Relaxed crystal structures

NaCu4GaO4 (I41/a), relaxed in r2SCAN:
{"group": "I4_1/a", "origin": 1, "cell": {"a": 10.657, "c": 5.927}, "sites": [["Ga", "4a", 0, 0, 0], ["Na", "4b", 0, 0, 0.5], ["Cu", "16f", 0.0968, 0.2639, -0.0478], ["O", "16f", 0.0757, 0.1136, -0.1921]]}

PbCu2O2 (P21/c), relaxed in r2SCAN:
{"group": "P2_1/n", "cell": {"a": 5.848, "b": 5.686, "c": 9.017, "beta": 89.68}, "sites": [["Cu", "2a", 0, 0, 0], ["Cu", "2b", 0.5, 0, 0], ["Cu", "4e", 0.2484, 0.2532, 0.2487], ["Pb", "4e", 0.7584, 0.5063, 0.1165], ["O", "4e", 0.7491, 0.0986, 0.1078], ["O", "4e", 0.3723, 0.5035, 0.1464]]}

Cu2SnO2 (P21/c), relaxed in r2SCAN:
{"group": "P2_1/n", "cell": {"a": 5.694, "b": 5.558, "c": 8.685, "beta": 91.14}, "sites": [["Cu", "2a", 0, 0, 0], ["Cu", "2b", 0.5, 0, 0], ["Cu", "4e", 0.254, 0.2627, 0.2505], ["Sn", "4e", 0.7605, 0.5139, 0.11], ["O", "4e", 0.7517, 0.1303, 0.1125], ["O", "4e", 0.3889, 0.5146, 0.1392]]}

NaCuO (P63/mmc), relaxed in r2SCAN:
{"group": "P6_3/mmc", "cell": {"a": 8.028, "c": 4.571}, "sites": [["Cu", "6h", 0.4345, 0.869, 0.25], ["O", "6h", 0.1806, 0.3612, 0.25], ["Na", "6h", 0.8448, 0.6896, 0.25]]}

SrCu2O2 (I-42d), relaxed in r2SCAN:
{"group": "I-42d", "cell": {"a": 5.075, "c": 13.39}, "sites": [["Sr", "4a", 0, 0, 0], ["Cu", "8c", 0, 0, 0.3937], ["O", "8d", 0.2463, 0.25, 0.125]]}

BaCu2O2 (Pna21), relaxed in r2SCAN:
{"group": "Pna2_1", "cell": {"a": 7.854, "b": 7.202, "c": 6.779}, "sites": [["Ba", "4a", 0.0746, 0.6373, -0.01], ["Cu", "4a", -0.1041, 0.1185, 0.1109], ["Cu", "4a", 0.2193, 0.128, -0.0993], ["O", "4a", 0.1261, 0.6297, 0.6017], ["O", "4a", 0.1182, 0.1289, 0.6574]]}

CaCu2O2 (I-42d), relaxed in r2SCAN:
{"group": "I-42d", "cell": {"a": 4.949, "c": 12.433}, "sites": [["Ca", "4a", 0, 0, 0], ["Cu", "8c", 0, 0, 0.3946], ["O", "8d", 0.2307, 0.25, 0.125]]}
